Relaxed structures: Bi(0001) on CaSnO3(001) (orthorhombic perovskite structure)

The metal film is strained to fit the substrate, and the learned potential PET-MAD placed it. DFT then relaxed the substrate's upper half and the film's two nearest planes, with the rest of the film rigid.

The substrate's slab alone (24 Ca, 72 O and 24 Sn atoms), relaxed in r2SCAN+rVV10:
120
Lattice="0 7.8699 0 -17.0109 0 0 0 0 33.726" pbc="T T F"
O -12.305 0.076 5.5
O -6.635 0.076 5.5
O -0.965 0.076 5.5
O -12.305 3.852 5.5
O -6.635 3.852 5.5
O -0.964 3.852 5.5
O -14.474 5.899 5.723
O -8.803 5.899 5.723
O -3.133 5.899 5.723
Ca -16.866 5.899 5.983
Ca -11.196 5.899 5.983
Ca -5.526 5.899 5.983
Ca -16.891 1.964 6.239
Ca -11.221 1.964 6.239
Ca -5.551 1.964 6.239
Sn -14.003 4.014 6.45
Sn -8.333 4.014 6.45
Sn -2.663 4.014 6.45
O -14.5 1.964 6.548
O -8.83 1.964 6.548
O -3.159 1.964 6.548
Sn -14.003 7.784 6.45
Sn -8.333 7.784 6.45
Sn -2.663 7.784 6.45
O -15.825 4.285 7.424
O -10.155 4.285 7.424
O -4.485 4.285 7.424
O -15.825 7.514 7.425
O -10.155 7.514 7.425
O -4.485 7.514 7.425
O -13.132 4.288 8.237
O -7.462 4.288 8.237
O -1.792 4.288 8.237
O -13.133 7.513 8.238
O -7.462 7.513 8.238
O -1.792 7.513 8.238
O -11.593 1.965 8.521
O -5.923 1.965 8.521
O -0.253 1.965 8.521
Sn -16.993 0.006 9.113
Sn -11.323 0.006 9.113
Sn -5.653 0.006 9.113
Sn -16.994 3.926 9.112
Sn -11.323 3.926 9.112
Sn -5.653 3.926 9.112
Ca -13.903 1.966 9.19
Ca -8.233 1.966 9.19
Ca -2.563 1.966 9.19
Ca -14.492 5.899 9.153
Ca -8.822 5.899 9.153
Ca -3.151 5.899 9.153
O -16.776 5.901 9.661
O -11.106 5.901 9.661
O -5.436 5.901 9.661
O -15.314 0.428 10.229
O -9.643 0.428 10.229
O -3.973 0.428 10.229
O -15.314 3.507 10.229
O -9.643 3.507 10.229
O -3.973 3.507 10.229
O -12.478 0.441 10.815
O -6.808 0.441 10.815
O -1.137 0.441 10.815
O -12.478 3.491 10.815
O -6.808 3.491 10.815
O -1.137 3.491 10.815
O -13.934 5.901 11.375
O -8.264 5.901 11.375
O -2.594 5.901 11.375
Ca -16.732 1.966 11.85
Ca -11.062 1.966 11.85
Ca -5.392 1.966 11.85
Sn -14.154 0.008 11.928
Sn -8.483 0.008 11.928
Sn -2.813 0.008 11.928
Sn -14.154 3.925 11.928
Sn -8.483 3.925 11.928
Sn -2.813 3.925 11.928
Ca -11.651 5.901 11.89
Ca -5.981 5.901 11.89
Ca -0.311 5.901 11.89
O -14.428 1.966 12.524
O -8.758 1.966 12.524
O -3.088 1.966 12.524
O -15.962 4.291 12.804
O -10.291 4.291 12.804
O -4.621 4.291 12.804
O -15.962 7.511 12.804
O -10.292 7.511 12.804
O -4.621 7.511 12.804
O -12.983 4.288 13.614
O -7.313 4.288 13.614
O -1.643 4.288 13.614
O -12.984 7.514 13.614
O -7.313 7.514 13.614
O -1.643 7.514 13.614
O -11.662 1.966 14.498
O -5.992 1.966 14.498
O -0.322 1.966 14.498
Sn -16.833 4.016 14.592
Sn -11.162 4.016 14.592
Sn -5.492 4.016 14.592
Sn -16.833 7.786 14.591
Sn -11.162 7.786 14.591
Sn -5.492 7.786 14.591
Ca -14.05 1.966 14.803
Ca -8.38 1.966 14.803
Ca -2.71 1.966 14.803
Ca -14.025 5.901 15.055
Ca -8.355 5.901 15.055
Ca -2.685 5.901 15.055
O -11.633 5.901 15.319
O -5.963 5.901 15.319
O -0.292 5.901 15.319
O -15.133 0.078 15.54
O -9.463 0.078 15.54
O -3.793 0.078 15.54
O -15.133 3.855 15.54
O -9.463 3.855 15.54
O -3.792 3.855 15.54

The strained film alone (48 Bi atoms), relaxed in r2SCAN+rVV10:
48
Lattice="0 7.8699 0 -17.0109 0 0 0 0 33.726" pbc="T T F"
Bi -13.335 3.876 17.517
Bi -9.082 3.876 17.517
Bi -4.83 3.876 17.517
Bi -0.577 3.876 17.517
Bi -15.461 7.81 17.517
Bi -11.209 7.81 17.517
Bi -6.956 7.81 17.517
Bi -2.703 7.81 17.516
Bi -13.335 1.303 19.182
Bi -9.082 1.303 19.182
Bi -4.829 1.303 19.182
Bi -0.577 1.303 19.182
Bi -15.461 5.238 19.182
Bi -11.208 5.238 19.182
Bi -6.956 5.238 19.182
Bi -2.703 5.238 19.182
Bi -15.456 2.813 21.823
Bi -11.203 2.813 21.823
Bi -6.95 2.813 21.823
Bi -2.698 2.813 21.823
Bi -13.329 6.748 21.823
Bi -9.077 6.748 21.823
Bi -4.824 6.748 21.823
Bi -0.571 6.748 21.823
Bi -15.456 0.189 23.436
Bi -11.203 0.189 23.436
Bi -6.95 0.189 23.436
Bi -2.698 0.189 23.436
Bi -13.329 4.124 23.436
Bi -9.077 4.124 23.436
Bi -4.824 4.124 23.436
Bi -0.571 4.124 23.436
Bi -13.329 1.501 25.834
Bi -9.077 1.501 25.834
Bi -4.824 1.501 25.834
Bi -0.571 1.501 25.834
Bi -15.456 5.436 25.834
Bi -11.203 5.436 25.834
Bi -6.95 5.436 25.834
Bi -2.698 5.436 25.834
Bi -15.456 2.813 27.447
Bi -11.203 2.813 27.447
Bi -6.95 2.813 27.447
Bi -2.698 2.813 27.447
Bi -13.329 6.748 27.447
Bi -9.077 6.748 27.447
Bi -4.824 6.748 27.447
Bi -0.571 6.748 27.447
